Relaxed point defects in SnCNSF (Pnma)

Each is one defect in a periodic cell, named by the atoms that it adds and removes. Nearby atoms may have rearranged, and its site needn't be the most stable one. Unless it was free, the lattice is the bulk crystal's, which may come from another functional.

One interstitial Cu atom (C16CuF16N16S16Sn16, charge +3), loosely relaxed in r2SCAN+rVV10:
81
Lattice="7.599 -8.5847 0 7.599 8.5847 0 0 0 11.9052" pbc="T T T"
F 8.208 -5.37 0.303
F 8.185 -1.078 0.347
F 8.253 3.301 0.322
F 8.22 7.438 0.406
N 5.192 -5.398 0.512
N 5.156 -1.142 0.486
N 12.846 -1.111 0.63
N 5.236 3.164 0.577
Sn 8.717 5.364 1.056
Sn 8.607 -3.226 1.215
C 4.249 -1.188 1.237
Sn 8.669 0.996 1.186
Sn 1.074 1.141 1.202
C 11.869 3.297 1.239
C 4.331 3.243 1.331
C 11.92 -1.118 1.363
S 3.042 -1.238 2.32
S 10.657 3.388 2.31
S 10.727 -1.135 2.45
S 3.155 3.315 2.437
Cu 6.951 5.361 3.157
S 7.014 3.164 3.402
S 7.024 7.555 3.412
S 6.9 -5.398 3.522
S 6.907 -1.05 3.528
C 8.135 3.219 4.612
C 8.141 7.532 4.622
C 8.045 -5.416 4.662
Sn 4.857 -3.216 4.733
C 8.056 -1.003 4.662
Sn 4.746 1.01 4.718
Sn 12.345 1.155 4.724
Sn 12.316 -3.216 4.84
N 8.96 3.229 5.445
N 8.915 -5.431 5.459
F 11.962 -1.137 5.549
N 1.356 -0.998 5.464
N 8.931 -0.946 5.452
F 4.343 3.283 5.486
F 4.372 -1.059 5.627
F 11.97 3.215 5.616
F 10.683 -3.198 6.129
F 3.155 -3.2 6.262
F 3.198 1.078 6.288
F 10.796 1.079 6.297
N 13.795 1.047 6.378
N 6.198 1.09 6.372
N 6.173 -3.235 6.476
N 6.094 5.3 6.489
C 7.07 -7.521 7.17
Sn 10.292 -5.401 7.162
C 7.079 -3.222 7.234
Sn 2.797 -1.084 7.204
Sn 10.3 -1.01 7.154
C 7.068 1.104 7.169
Sn 10.391 3.273 7.21
C 7.012 5.348 7.233
S 8.225 -7.513 8.302
S 8.26 -3.22 8.333
S 8.219 1.111 8.304
S 8.203 5.381 8.311
S 4.467 -3.242 9.45
S 12.05 -3.244 9.538
S 12.085 1.038 9.493
S 4.496 1.094 9.506
C 3.302 -3.206 10.549
C 10.91 1.033 10.599
C 3.32 1.101 10.612
Sn 6.582 -5.385 10.687
C 10.882 -3.221 10.652
Sn 6.59 -1.1 10.677
Sn 14.14 -1.068 10.743
Sn 6.551 3.182 10.721
N 10 5.44 11.312
N 9.987 -3.184 11.422
N 10.019 1.033 11.373
N 2.426 1.117 11.382
F 7.022 -7.531 11.617
F 6.99 -3.245 11.55
F 7.024 1.089 11.6
F 7.021 5.341 11.638

One interstitial Cu atom (C16CuF16N16S16Sn16, charge -1), loosely relaxed in r2SCAN+rVV10:
81
Lattice="7.599 -8.5847 0 7.599 8.5847 0 0 0 11.9052" pbc="T T T"
F 8.157 -5.351 0.338
F 8.18 -1.093 0.307
F 8.244 3.208 0.39
F 8.257 7.512 0.383
N 5.192 -5.425 0.476
N 5.201 -1.009 0.477
N 12.826 -0.834 0.526
N 5.204 2.981 0.52
Sn 8.674 1 1.212
Sn 1.094 1.141 1.224
Sn 8.561 -3.237 1.268
C 12.128 -1.515 1.263
C 4.337 -1.03 1.282
C 11.93 3.17 1.283
C 4.529 3.688 1.257
Sn 8.612 5.354 1.258
Cu 11.62 -3.212 1.971
S 3.196 -1.054 2.416
S 10.748 -1.14 2.363
S 10.793 3.182 2.422
S 3.129 3.289 2.365
S 6.933 -5.387 3.571
S 6.929 -1.035 3.57
S 6.944 3.201 3.569
S 6.95 7.536 3.566
C 8.087 -5.383 4.695
Sn 4.819 -3.214 4.73
C 8.087 -1.054 4.689
Sn 12.414 1.038 4.701
Sn 4.805 1.124 4.695
C 8.119 3.2 4.67
C 8.12 7.529 4.67
Sn 4.859 5.363 4.793
N 1.419 -1.068 5.438
N 9.023 3.205 5.43
N 8.951 -5.38 5.498
N 8.96 -1.071 5.484
F 4.401 -1.06 5.606
F 12.008 -1.086 5.638
F 4.409 3.237 5.644
F 12.011 3.212 5.622
F 10.773 -3.215 6.236
F 3.203 -3.218 6.251
F 3.193 1.096 6.256
F 10.795 1.056 6.252
N 6.195 1.101 6.421
N 13.798 1.063 6.431
N 6.181 -3.199 6.462
N 6.147 5.381 6.576
Sn 10.391 3.206 7.15
C 7.092 -7.511 7.203
Sn 10.363 -5.369 7.178
C 7.082 -3.211 7.226
Sn 2.795 -1.058 7.151
Sn 10.363 -1.07 7.174
C 7.087 1.075 7.195
C 7.095 5.372 7.283
S 8.263 -7.503 8.311
S 8.257 -3.224 8.326
S 8.256 1.051 8.303
S 8.32 5.362 8.321
S 4.39 -3.221 9.488
S 4.454 1.046 9.479
S 12.056 1.107 9.479
S 11.965 -3.208 9.567
C 3.267 -3.234 10.645
C 10.747 -3.229 10.617
C 3.304 1.085 10.605
C 10.907 1.059 10.607
Sn 6.579 -5.366 10.684
Sn 6.582 -1.08 10.679
Sn 14.168 -1.057 10.808
Sn 6.548 3.205 10.809
N 9.821 -3.249 11.352
N 10.032 1.012 11.398
N 2.427 1.127 11.394
F 7.103 -7.484 11.526
F 7.1 1.039 11.517
N 10.023 5.337 11.469
F 6.886 -3.222 11.594
F 6.996 5.364 11.692

One interstitial Cu atom (C16CuF16N16S16Sn16, atomic moments summing to 0.5 μB), loosely relaxed in r2SCAN+rVV10:
81
Lattice="7.599 -8.5847 0 7.599 8.5847 0 0 0 11.9052" pbc="T T T"
F 8.205 -5.363 0.326
F 8.205 -1.077 0.324
F 8.203 3.236 0.28
F 8.2 7.497 0.282
N 5.189 -5.351 0.504
N 5.188 -1.068 0.503
N 12.835 -1.071 0.478
N 5.242 3.241 0.484
Sn 8.584 5.362 1.073
Sn 8.62 -3.225 1.218
C 11.937 -1.061 1.245
Sn 8.638 1.05 1.19
Sn 1.042 1.081 1.192
C 4.34 3.217 1.247
C 4.287 -1.103 1.266
C 11.888 3.254 1.268
S 10.756 -1.045 2.338
S 3.156 3.182 2.337
S 3.101 -1.147 2.358
S 10.702 3.281 2.36
Cu 6.781 5.369 3.178
S 7.049 3.12 3.527
S 7.055 7.619 3.529
S 6.958 -5.387 3.569
S 6.955 -1.041 3.565
Sn 12.082 -3.218 4.477
C 8.106 -5.386 4.701
C 8.103 -1.06 4.698
C 8.211 3.103 4.655
C 8.219 7.629 4.655
Sn 4.84 -3.217 4.755
Sn 4.754 1.061 4.794
Sn 12.357 1.084 4.79
N 8.98 -5.382 5.495
N 8.975 -1.079 5.494
N 1.484 -0.981 5.459
N 9.076 3.125 5.457
F 11.904 -1.074 5.552
F 4.311 3.212 5.562
F 4.423 -1.086 5.687
F 12.023 3.228 5.685
N 6.053 5.372 6.16
F 3.177 -3.221 6.263
F 10.815 1.099 6.35
F 3.219 1.046 6.363
N 6.205 -3.211 6.466
F 10.694 -3.219 6.514
N 13.776 1.013 6.457
N 6.181 1.138 6.455
C 6.902 5.366 6.98
C 7.065 -7.556 7.237
Sn 10.38 -5.326 7.209
Sn 2.776 -1.1 7.219
Sn 10.378 -1.112 7.206
C 7.067 1.112 7.236
Sn 10.373 3.247 7.215
C 7.071 -3.217 7.269
S 8.045 5.36 8.133
S 8.229 -7.529 8.349
S 8.2 -3.224 8.417
S 8.229 1.074 8.35
S 4.488 -3.217 9.516
S 12.066 -3.214 9.543
S 4.473 1.042 9.512
S 12.072 1.117 9.51
C 3.275 -3.223 10.567
C 10.884 -3.223 10.637
Sn 14.167 -1.029 10.626
C 3.292 1.058 10.605
C 10.893 1.081 10.606
Sn 6.566 3.184 10.628
Sn 6.576 -5.358 10.694
Sn 6.577 -1.071 10.696
N 9.942 5.359 11.293
N 9.984 -3.23 11.403
N 9.993 1.048 11.369
N 2.388 1.073 11.366
F 7.019 5.367 11.447
F 6.994 -7.504 11.593
F 6.983 -3.22 11.612
F 6.994 1.066 11.592

One interstitial Cu atom (C16CuF16N16S16Sn16, charge +2, atomic moments summing to 0.8 μB), loosely relaxed in r2SCAN+rVV10:
81
Lattice="7.599 -8.5847 0 7.599 8.5847 0 0 0 11.9052" pbc="T T T"
F 8.204 -5.372 0.308
F 8.197 -1.068 0.333
F 8.256 3.29 0.297
F 8.243 7.447 0.308
N 5.188 -5.36 0.492
N 5.168 -1.109 0.478
N 12.867 -1.138 0.593
N 5.267 3.261 0.587
Sn 8.695 5.368 1.037
Sn 8.606 -3.223 1.216
C 4.267 -1.163 1.236
Sn 8.655 1.017 1.19
Sn 1.052 1.121 1.184
C 11.879 3.299 1.241
C 11.938 -1.116 1.324
C 4.341 3.256 1.321
S 3.064 -1.232 2.32
S 10.675 3.378 2.319
S 10.736 -1.104 2.4
S 3.141 3.251 2.399
Cu 6.957 5.362 3.143
S 7.001 3.165 3.446
S 7.003 7.559 3.449
S 6.912 -5.401 3.547
S 6.913 -1.038 3.548
C 8.139 3.215 4.633
C 8.135 7.518 4.64
C 8.06 -5.406 4.683
Sn 4.854 -3.218 4.731
C 8.06 -1.027 4.683
Sn 4.738 1.013 4.744
Sn 12.333 1.134 4.745
Sn 12.264 -3.218 4.812
N 8.933 -5.409 5.477
N 1.367 -1.036 5.466
N 8.932 -1.01 5.478
N 8.978 3.214 5.451
F 11.936 -1.122 5.566
F 4.334 3.266 5.556
F 4.38 -1.066 5.652
F 11.985 3.212 5.652
F 10.698 -3.211 6.215
F 3.161 -3.212 6.269
F 3.18 1.065 6.307
F 10.775 1.091 6.304
N 13.77 1.036 6.412
N 6.175 1.1 6.411
N 6.13 5.35 6.418
N 6.194 -3.217 6.467
C 7.056 -7.543 7.193
Sn 10.295 -5.407 7.19
C 7.086 -3.217 7.241
Sn 2.792 -1.099 7.218
Sn 10.302 -1.021 7.183
C 7.058 1.108 7.194
Sn 10.389 3.26 7.219
C 7.018 5.361 7.198
S 8.219 -7.542 8.312
S 8.221 1.111 8.315
S 8.188 5.367 8.299
S 8.254 -3.221 8.352
S 4.488 -3.224 9.442
S 12.043 -3.23 9.523
S 4.477 1.061 9.492
S 12.066 1.084 9.488
C 3.323 -3.213 10.54
C 10.876 -3.225 10.637
C 3.302 1.082 10.597
C 10.894 1.054 10.594
Sn 6.591 -5.371 10.681
Sn 6.602 -1.072 10.685
Sn 14.137 -1.053 10.698
Sn 6.545 3.191 10.698
N 10.02 5.396 11.303
N 9.987 -3.215 11.414
N 10.003 1.025 11.368
N 2.409 1.108 11.369
F 7.056 5.356 11.54
F 7.004 -7.531 11.595
F 6.996 -3.229 11.551
F 7.005 1.087 11.605

One interstitial Ag atom (AgC16F16N16S16Sn16, charge +1), loosely relaxed in r2SCAN+rVV10:
81
Lattice="7.599 -8.5847 0 7.599 8.5847 0 0 0 11.9052" pbc="T T T"
F 8.295 3.233 0.202
F 8.297 7.496 0.201
F 8.204 -5.373 0.329
F 8.205 -1.07 0.329
N 5.199 -5.328 0.456
N 5.201 -1.091 0.46
N 12.957 -1.25 0.638
N 5.359 3.422 0.639
Sn 8.749 5.363 0.98
Sn 8.604 -3.224 1.214
C 4.31 -1.132 1.233
Sn 8.667 1.05 1.156
Sn 1.069 1.08 1.157
C 11.91 3.281 1.232
C 11.994 -1.16 1.324
C 4.397 3.315 1.324
S 3.128 -1.183 2.329
S 10.754 -1.064 2.344
S 3.157 3.2 2.342
S 10.728 3.315 2.33
Ag 6.819 5.364 2.99
S 6.989 2.959 3.538
S 6.991 7.771 3.539
S 6.905 -5.401 3.574
S 6.904 -1.027 3.571
C 8.05 -5.416 4.709
Sn 4.819 -3.218 4.732
C 8.05 -1.022 4.706
C 8.131 3.098 4.687
C 8.135 7.626 4.686
Sn 12.147 -3.221 4.825
Sn 4.712 1.023 4.774
Sn 12.312 1.13 4.773
N 8.922 -5.428 5.505
N 1.395 -1.038 5.484
N 8.921 -1.02 5.502
N 8.985 3.174 5.49
F 11.887 -1.1 5.64
F 4.288 3.247 5.642
F 4.375 -1.077 5.677
F 11.97 3.226 5.673
F 3.148 -3.218 6.265
F 10.651 -3.219 6.337
F 10.752 1.097 6.347
N 6.196 -3.211 6.44
F 3.156 1.049 6.353
N 6.155 1.108 6.435
N 13.748 1.059 6.438
N 6.082 5.37 6.391
C 7.031 -7.547 7.221
Sn 10.274 -5.43 7.239
C 7.073 -3.218 7.231
Sn 2.766 -1.112 7.234
Sn 10.273 -1.005 7.238
C 7.034 1.113 7.222
Sn 10.365 3.26 7.23
C 6.974 5.363 7.165
S 8.192 -7.571 8.341
S 8.192 1.122 8.344
S 8.144 5.355 8.271
S 8.217 -3.223 8.363
S 4.574 -3.214 9.386
S 12.03 -3.216 9.512
S 4.47 1.022 9.457
S 12.07 1.13 9.458
C 3.403 -3.225 10.481
C 3.288 1.071 10.549
C 10.868 -3.224 10.629
C 10.889 1.065 10.551
Sn 6.613 -5.368 10.67
Sn 6.614 -1.059 10.677
Sn 14.162 -1.058 10.685
Sn 6.558 3.212 10.685
N 10.102 5.348 11.247
N 9.99 1.005 11.314
N 2.387 1.117 11.311
N 9.983 -3.233 11.411
F 7.151 5.364 11.368
F 6.975 -7.523 11.616
F 7.013 -3.222 11.559
F 6.976 1.084 11.615

One interstitial Ag atom (AgC16F16N16S16Sn16, charge +3), loosely relaxed in r2SCAN+rVV10:
81
Lattice="7.599 -8.5847 0 7.599 8.5847 0 0 0 11.9052" pbc="T T T"
F 8.221 -5.369 0.301
F 8.21 -1.082 0.323
F 8.274 3.293 0.31
F 8.252 7.443 0.379
N 5.207 -5.39 0.506
N 5.171 -1.157 0.475
N 12.871 -1.146 0.647
N 5.247 3.19 0.575
Sn 8.767 5.362 1.022
Sn 8.607 -3.226 1.215
C 4.261 -1.198 1.222
Sn 8.7 0.988 1.158
Sn 1.101 1.15 1.176
C 11.88 3.305 1.228
C 4.344 3.263 1.334
C 11.94 -1.145 1.377
S 3.047 -1.244 2.297
S 10.66 3.398 2.291
S 3.168 3.328 2.44
S 10.745 -1.151 2.459
Ag 6.828 5.362 3.072
S 7.023 2.973 3.419
S 7.033 7.75 3.416
S 6.886 -5.399 3.532
S 6.896 -1.044 3.541
C 8.134 3.104 4.62
C 8.142 7.66 4.621
C 8.028 -5.438 4.675
Sn 4.836 -3.211 4.734
C 8.045 -0.984 4.674
Sn 4.736 1.002 4.731
Sn 12.332 1.169 4.736
Sn 12.291 -3.216 4.908
N 8.893 -5.474 5.476
N 1.361 -0.924 5.462
N 8.92 -0.915 5.463
N 8.953 3.176 5.457
F 4.319 3.29 5.509
F 11.953 -1.148 5.587
F 11.957 3.226 5.634
F 4.36 -1.066 5.653
F 10.625 -3.201 6.125
F 3.12 -3.198 6.252
F 3.211 1.078 6.341
F 10.803 1.079 6.339
N 6.198 1.09 6.373
N 13.796 1.064 6.374
N 6.162 -3.234 6.471
N 6.033 5.283 6.571
C 7.064 -7.508 7.174
Sn 10.26 -5.426 7.188
C 7.064 -3.223 7.234
Sn 2.769 -1.082 7.211
Sn 10.271 -0.987 7.179
C 7.064 1.099 7.174
Sn 10.373 3.272 7.214
C 6.978 5.339 7.28
S 8.212 -7.508 8.315
S 8.24 -3.222 8.338
S 8.212 1.106 8.313
S 8.198 5.381 8.324
S 4.507 -3.24 9.41
S 12.057 -3.249 9.544
S 12.109 1.047 9.475
S 4.515 1.085 9.489
C 3.34 -3.206 10.504
C 10.919 1.041 10.563
C 3.33 1.102 10.584
Sn 6.603 -5.386 10.684
C 10.891 -3.229 10.661
Sn 6.61 -1.097 10.67
Sn 14.149 -1.065 10.748
Sn 6.562 3.176 10.717
N 10.012 1.042 11.319
N 2.425 1.127 11.341
N 10.035 5.438 11.264
N 10 -3.198 11.434
F 7.002 -3.241 11.533
F 7.03 -7.53 11.622
F 7.026 1.085 11.611
F 7.056 5.34 11.606

One interstitial Ag atom (AgC16F16N16S16Sn16, charge -1), relaxed in r2SCAN+rVV10:
81
Lattice="7.599 -8.5847 0 7.599 8.5847 0 0 0 11.9052" pbc="T T T"
F 8.275 3.159 0.156
F 8.208 -1.095 0.304
N 5.39 3.295 0.299
N 5.197 -5.579 0.503
F 8.161 -5.378 0.488
N 12.998 -0.973 0.465
N 5.21 -0.946 0.531
C 4.885 4.125 0.956
Sn 8.582 5.427 0.998
Sn 8.589 -3.234 1.124
Sn 8.601 1.131 1.147
C 12.09 -0.994 1.213
C 4.308 -1.048 1.286
C 11.904 3.087 1.272
Sn 1.274 1.214 1.617
S 10.891 -1.043 2.302
S 3.123 -1.174 2.369
S 10.722 3.178 2.364
Ag 11.17 -3.775 2.493
S 2.816 2.531 3.099
S 7.042 -1.245 3.49
S 6.901 -5.399 3.636
S 6.981 3.355 3.553
S 6.883 7.44 3.612
Sn 4.7 1.303 4.516
C 8.158 -1.165 4.644
Sn 4.806 -3.175 4.701
C 8.124 3.234 4.678
C 8.074 7.454 4.694
Sn 12.416 1.12 4.782
C 7.927 -5.31 4.878
Sn 12.395 -3.156 4.909
N 1.377 -1.123 5.455
F 4.32 -1.109 5.463
N 9.01 -1.091 5.46
N 9.004 3.15 5.462
F 11.983 -1.105 5.681
F 12.021 3.188 5.681
F 4.431 3.252 5.674
N 8.677 -5.238 5.782
F 3.098 1.116 6.126
F 3.191 -3.243 6.245
F 10.808 1.06 6.326
F 10.77 -3.248 6.351
N 6.155 -3.091 6.435
N 13.807 1.048 6.493
N 6.166 5.379 6.565
N 6.014 1.128 6.679
Sn 2.874 -1.006 7.063
C 7.115 -7.539 7.247
Sn 10.341 -5.402 7.208
C 7.036 -3.123 7.221
Sn 10.291 -1.032 7.238
Sn 10.368 3.236 7.178
C 6.991 1.059 7.335
C 7.118 5.409 7.266
S 8.31 -7.541 8.328
S 8.29 0.985 8.319
S 8.347 5.439 8.294
S 8.181 -3.163 8.353
S 4.519 -3.226 9.427
S 12.03 1.165 9.446
S 11.979 -3.216 9.495
S 4.413 1.079 9.588
C 10.718 -3.268 10.485
Sn 6.688 3.148 10.465
C 3.38 -3.297 10.559
Sn 14.304 -0.974 10.56
C 10.912 1.09 10.603
Sn 6.642 -5.493 10.745
Sn 6.548 -1.084 10.686
C 3.391 1.21 10.84
N 9.743 -3.309 11.158
F 7.055 -7.53 11.345
F 7.131 5.318 11.27
N 10.064 1.019 11.42
N 10.116 5.214 11.361
F 7.058 1.047 11.453
N 2.635 1.323 11.734
F 6.867 -3.221 11.753
F 8.369 7.406 11.901

One interstitial Ag atom (AgC16F16N16S16Sn16, atomic moments summing to 0.6 μB), loosely relaxed in r2SCAN+rVV10:
81
Lattice="7.599 -8.5847 0 7.599 8.5847 0 0 0 11.9052" pbc="T T T"
F 8.23 -5.357 0.318
F 8.225 -1.084 0.32
F 8.255 3.237 0.256
F 8.249 7.496 0.264
N 5.205 -5.352 0.493
N 5.203 -1.07 0.492
N 12.869 -1.089 0.482
N 5.28 3.262 0.483
Sn 8.658 5.362 1.026
Sn 8.634 -3.227 1.22
C 11.966 -1.067 1.243
Sn 1.081 1.088 1.159
Sn 8.679 1.05 1.16
C 4.375 3.222 1.241
C 4.304 -1.112 1.256
C 11.905 3.259 1.258
S 3.115 -1.166 2.342
S 10.781 -1.04 2.332
S 3.188 3.172 2.328
S 10.715 3.297 2.344
Ag 6.679 5.367 3.007
S 7.041 2.833 3.546
S 7.048 7.901 3.545
S 6.951 -5.365 3.58
S 6.948 -1.064 3.574
Sn 11.966 -3.218 4.606
C 8.091 -5.383 4.72
C 8.087 -1.064 4.717
C 8.18 2.979 4.674
C 8.187 7.749 4.674
Sn 4.807 -3.216 4.773
Sn 4.719 1.056 4.813
Sn 12.321 1.093 4.807
N 8.958 -5.394 5.523
N 8.951 -1.067 5.522
N 1.45 -0.984 5.467
N 9.042 3.126 5.466
F 11.873 -1.061 5.585
F 4.281 3.205 5.598
F 4.398 -1.096 5.709
F 11.997 3.24 5.703
N 5.993 5.374 6.195
F 3.142 -3.221 6.28
F 3.193 1.039 6.406
F 10.788 1.104 6.393
N 6.206 -3.211 6.459
N 13.759 1.036 6.462
N 6.165 1.12 6.46
F 10.662 -3.218 6.595
C 6.859 5.368 6.996
C 7.044 -7.536 7.244
Sn 10.35 -5.352 7.243
Sn 2.746 -1.108 7.225
Sn 10.349 -1.089 7.237
C 7.047 1.096 7.244
Sn 10.344 3.252 7.219
C 7.066 -3.218 7.268
S 8.021 5.361 8.128
S 8.203 -7.517 8.362
S 8.184 -3.225 8.427
S 8.205 1.067 8.363
S 4.538 -3.216 9.473
S 4.516 1.03 9.486
S 12.114 1.13 9.486
S 12.09 -3.213 9.551
C 3.33 -3.221 10.53
C 10.905 -3.223 10.642
Sn 14.198 -1.036 10.626
C 3.317 1.061 10.558
C 10.916 1.074 10.559
Sn 6.601 3.194 10.623
Sn 6.604 -5.358 10.691
Sn 6.602 -1.074 10.689
N 9.999 1.023 11.301
N 2.395 1.09 11.296
N 9.995 5.362 11.255
N 10.001 -3.232 11.402
F 7.075 5.368 11.421
F 7.007 -7.507 11.592
F 6.997 -3.22 11.616
F 7.008 1.068 11.589

One interstitial Ag atom (AgC16F16N16S16Sn16, charge +2, atomic moments summing to 0.8 μB), loosely relaxed in r2SCAN+rVV10:
81
Lattice="7.599 -8.5847 0 7.599 8.5847 0 0 0 11.9052" pbc="T T T"
F 8.228 -5.37 0.302
F 8.215 -1.079 0.316
F 8.267 3.266 0.28
F 8.257 7.464 0.298
N 5.22 -5.386 0.496
N 5.197 -1.116 0.472
N 12.884 -1.141 0.617
N 5.261 3.223 0.564
Sn 8.736 5.362 1.01
Sn 8.607 -3.227 1.216
C 4.292 -1.157 1.227
Sn 8.68 1.017 1.156
Sn 1.084 1.116 1.163
C 11.903 3.282 1.234
C 11.952 -1.133 1.346
C 4.35 3.263 1.316
S 3.088 -1.211 2.306
S 10.692 3.363 2.303
S 10.745 -1.124 2.416
S 3.161 3.291 2.406
Ag 6.838 5.365 3.08
S 6.895 -5.4 3.548
S 7.018 2.958 3.471
S 7.026 7.769 3.473
S 6.898 -1.039 3.554
C 8.039 -5.434 4.686
Sn 4.823 -3.212 4.732
C 8.049 -0.993 4.684
Sn 4.726 1.011 4.742
C 8.139 3.096 4.651
C 8.147 7.656 4.656
Sn 12.327 1.151 4.751
Sn 12.243 -3.216 4.887
N 8.907 -5.467 5.484
N 1.377 -0.961 5.485
N 8.926 -0.943 5.473
N 8.97 3.174 5.476
F 11.932 -1.123 5.622
F 11.965 3.226 5.65
F 4.302 3.271 5.568
F 4.368 -1.068 5.656
F 10.625 -3.208 6.206
F 3.13 -3.207 6.255
F 3.196 1.065 6.347
F 10.787 1.09 6.341
N 6.185 1.099 6.387
N 13.785 1.065 6.397
N 6.165 -3.22 6.463
N 6.029 5.314 6.547
C 7.056 -7.519 7.193
Sn 10.267 -5.427 7.205
C 7.063 -3.22 7.232
Sn 2.782 -1.091 7.224
Sn 10.272 -0.99 7.202
C 7.054 1.103 7.186
Sn 10.376 3.269 7.221
C 6.973 5.35 7.259
S 8.208 -7.529 8.326
S 8.233 -3.224 8.34
S 8.205 1.108 8.319
S 8.196 5.378 8.302
S 4.52 -3.236 9.413
S 12.037 -3.235 9.521
S 4.503 1.066 9.475
S 12.096 1.072 9.468
C 3.343 -3.215 10.5
C 10.88 -3.225 10.644
C 3.32 1.083 10.57
C 10.91 1.051 10.559
Sn 6.614 -5.38 10.682
Sn 6.617 -1.085 10.672
Sn 14.151 -1.064 10.708
Sn 6.563 3.185 10.69
N 10.006 1.035 11.318
N 2.417 1.103 11.331
N 10.032 5.405 11.254
N 9.997 -3.21 11.428
F 7.004 -3.233 11.547
F 7.059 5.35 11.531
F 7.02 -7.527 11.596
F 7.018 1.079 11.589

One interstitial Li atom (C16F16LiN16S16Sn16, charge +1), loosely relaxed in r2SCAN+rVV10:
81
Lattice="7.599 -8.5847 0 7.599 8.5847 0 0 0 11.9052" pbc="T T T"
Li 5.208 5.363 0.184
F 8.242 3.188 0.278
F 8.242 7.526 0.272
F 8.192 -5.358 0.402
F 8.188 -1.097 0.415
N 5.181 -5.363 0.502
N 12.771 -1.196 0.457
N 5.176 -1.065 0.496
N 5.172 3.341 0.455
Sn 1.058 1.045 1.244
Sn 8.679 5.342 1.172
Sn 8.573 -3.241 1.271
C 4.294 -1.083 1.28
C 11.922 -1.05 1.279
Sn 8.664 1.049 1.251
C 4.323 3.182 1.276
C 11.894 3.226 1.281
S 3.132 -1.103 2.399
S 10.808 -0.957 2.426
S 3.207 3.071 2.42
S 10.73 3.226 2.399
S 6.972 -5.378 3.581
S 6.974 -1.067 3.579
S 6.972 3.222 3.567
S 6.97 7.515 3.569
C 8.149 -5.376 4.682
C 8.15 -1.08 4.681
C 8.139 3.212 4.681
C 8.137 7.505 4.683
Sn 4.836 -3.226 4.76
Sn 4.853 1.036 4.786
Sn 12.451 1.079 4.785
Sn 4.835 5.356 4.787
N 9.044 -5.379 5.452
N 1.423 -1.088 5.465
N 9.044 -1.087 5.452
N 9.024 3.198 5.462
F 4.433 -1.089 5.658
F 12.03 -1.083 5.662
F 4.431 3.21 5.653
F 12.033 3.217 5.665
F 3.206 -3.228 6.294
F 10.833 -3.227 6.331
F 3.214 1.06 6.306
F 10.819 1.075 6.318
N 6.223 -3.217 6.458
N 6.227 1.071 6.489
N 13.825 1.067 6.498
N 6.228 5.36 6.459
Sn 10.404 -5.388 7.179
C 7.102 -3.228 7.245
Sn 2.802 -1.095 7.163
Sn 10.4 -1.065 7.178
Sn 10.396 3.227 7.176
C 7.102 -7.525 7.288
C 7.101 1.074 7.28
C 7.091 5.36 7.265
S 8.265 -7.522 8.407
S 8.258 -3.239 8.368
S 8.263 1.064 8.402
S 8.229 5.357 8.406
S 4.518 -3.214 9.518
S 12.025 -3.222 9.547
S 4.487 1.044 9.54
S 12.08 1.098 9.544
C 3.332 -3.232 10.609
C 10.823 -3.231 10.621
Sn 14.282 -0.896 10.626
C 3.314 1.075 10.648
Sn 6.683 3.031 10.624
Sn 6.584 -5.34 10.731
Sn 6.589 -1.107 10.726
C 10.911 1.038 10.656
N 9.975 -3.24 11.445
N 10.017 0.991 11.425
N 2.415 1.099 11.413
N 10.024 5.334 11.366
F 6.978 -7.519 11.617
F 6.986 1.067 11.622
F 6.962 5.354 11.581
F 6.974 -3.226 11.664

One interstitial Li atom (C16F16LiN16S16Sn16, charge -1), relaxed in r2SCAN+rVV10:
81
Lattice="7.599 -8.5847 0 7.599 8.5847 0 0 0 11.9052" pbc="T T T"
Li 5.204 5.356 0.122
F 8.215 3.218 0.31
F 8.219 7.539 0.295
F 8.211 -5.35 0.416
F 8.187 -1.077 0.45
N 12.882 -1.232 0.48
N 5.275 3.351 0.483
N 5.262 -5.316 0.572
N 5.248 -1.145 0.565
Sn 8.605 5.364 1.168
Sn 8.585 -3.226 1.314
C 4.34 -1.122 1.325
C 11.992 -1.073 1.269
Sn 1.032 1.065 1.269
Sn 8.635 1.081 1.295
C 4.388 3.207 1.277
C 11.947 3.26 1.326
S 10.825 -0.953 2.35
S 3.143 -1.1 2.396
S 3.219 3.119 2.363
S 10.748 3.256 2.394
S 6.907 -5.366 3.625
S 6.91 -1.04 3.633
S 6.905 3.233 3.621
S 6.901 7.531 3.62
C 8.101 -5.377 4.704
C 8.103 -1.063 4.716
C 8.087 3.209 4.718
C 8.083 7.518 4.712
Sn 4.805 -3.213 4.761
Sn 4.812 1.064 4.766
Sn 12.407 1.099 4.764
Sn 4.786 5.37 4.764
N 9.011 -5.385 5.458
N 1.385 -1.08 5.477
N 9.01 -1.082 5.473
N 8.985 3.195 5.486
F 4.391 -1.081 5.674
F 11.996 -1.078 5.662
F 4.395 3.211 5.665
F 11.99 3.224 5.665
F 3.169 -3.217 6.288
F 10.794 -3.223 6.321
F 3.193 1.064 6.313
F 10.791 1.077 6.314
N 6.188 -3.209 6.468
N 6.196 1.082 6.47
N 13.785 1.089 6.473
N 6.177 5.375 6.451
C 7.082 -7.503 7.242
Sn 10.376 -5.391 7.189
C 7.086 -3.22 7.235
Sn 2.758 -1.099 7.2
Sn 10.381 -1.071 7.201
C 7.091 1.071 7.24
Sn 10.369 3.215 7.197
C 7.072 5.353 7.223
S 8.265 -7.506 8.335
S 8.262 -3.233 8.334
S 8.269 1.04 8.337
S 8.239 5.338 8.331
S 4.453 -3.211 9.566
S 11.973 -3.239 9.575
S 4.407 1.046 9.592
S 11.982 1.088 9.612
C 3.231 -3.208 10.608
C 10.764 -3.204 10.639
Sn 14.252 -0.885 10.636
C 3.198 1.077 10.648
Sn 6.662 3.025 10.644
C 10.764 1.077 10.659
Sn 6.584 -5.329 10.76
Sn 6.589 -1.095 10.767
N 9.898 5.377 11.339
N 2.274 1.097 11.391
N 9.83 1.073 11.391
N 9.922 -3.186 11.477
F 6.96 5.353 11.488
F 7.002 -3.224 11.649
F 6.931 -7.496 11.679
F 6.911 1.049 11.711
